Relaxed surfaces of Tl2Zn3S4 (Ibam)

Miller indices refer to the conventional cell with roughly a = 5.6 Å, b = 10.9 Å, c = 12.7 Å. A slab's termination, or an adsorbate's site, needn't be the most stable one. Unless it was free, the lattice is the bulk crystal's, which may come from another functional.

A (001) slab (16 S, 8 Tl and 12 Zn atoms), relaxed in r2SCAN+rVV10:
36
Lattice="5.659 0 0 0 10.8052 0 0 0 27.5739" pbc="T T F"
Tl 1.066 1.182 7.63
Tl 1.764 6.584 7.63
S 4.097 1.429 9.114
S 1.237 3.961 9.116
S 4.392 6.832 9.114
S 1.593 9.363 9.116
Zn 2.851 3.038 10.433
Zn 5.637 8.441 10.433
Zn 5.62 2.414 10.549
Zn 5.596 5.382 10.474
Zn 2.868 7.817 10.549
Zn 2.893 10.784 10.474
S 1.597 1.427 11.814
S 1.233 6.83 11.814
S 4.378 3.975 11.885
S 4.111 9.378 11.885
Tl 1.521 4.078 13.733
Tl 1.308 9.48 13.733
Tl 4.351 1.325 13.841
Tl 4.138 6.728 13.841
S 1.548 1.427 15.689
S 1.281 6.83 15.689
S 4.426 3.975 15.76
S 4.062 9.378 15.76
Zn 2.791 2.989 17.025
Zn 0.039 8.391 17.025
Zn 2.766 0.021 17.1
Zn 0.022 2.364 17.141
Zn 0.063 5.424 17.1
Zn 2.808 7.767 17.141
S 4.066 1.442 18.458
S 1.267 3.973 18.46
S 4.422 6.845 18.458
S 1.562 9.376 18.46
Tl 3.895 4.221 19.943
Tl 4.593 9.623 19.943

A (001) slab (16 S, 8 Tl and 12 Zn atoms), relaxed in r2SCAN+rVV10 with the first 14 atoms held:
36
Lattice="5.659 0 0 0 10.8052 0 0 0 25.6463" pbc="T T F"
Zn 2.83 0 10.493
Zn 0 2.4 10.493
Zn 2.83 3.002 10.493
Zn 0 5.403 10.493
Zn 2.83 7.803 10.493
Zn 0 8.405 10.493
S 1.571 1.428 11.859
S 4.401 3.975 11.859
S 1.258 6.831 11.859
S 4.088 9.377 11.859
Tl 4.355 1.327 13.787
Tl 1.525 4.076 13.787
Tl 4.134 6.729 13.787
Tl 1.304 9.479 13.787
Tl 1.294 1.311 7.53
Tl 4.123 4.092 7.53
Tl 1.536 6.713 7.53
Tl 4.365 9.495 7.53
S 4.13 1.405 8.983
S 1.301 3.997 8.983
S 4.358 6.808 8.983
S 1.529 9.4 8.983
S 1.476 1.35 15.295
S 4.306 4.053 15.295
S 1.353 6.753 15.295
S 4.183 9.455 15.295
Zn 2.83 0 16.722
Zn 0 5.403 16.722
Zn 0.264 2.179 17.063
Zn 3.093 3.223 17.063
Zn 2.566 7.582 17.063
Zn 5.395 8.626 17.063
S 4.079 1.409 18.039
S 1.25 3.994 18.039
S 4.409 6.811 18.039
S 1.58 9.396 18.039
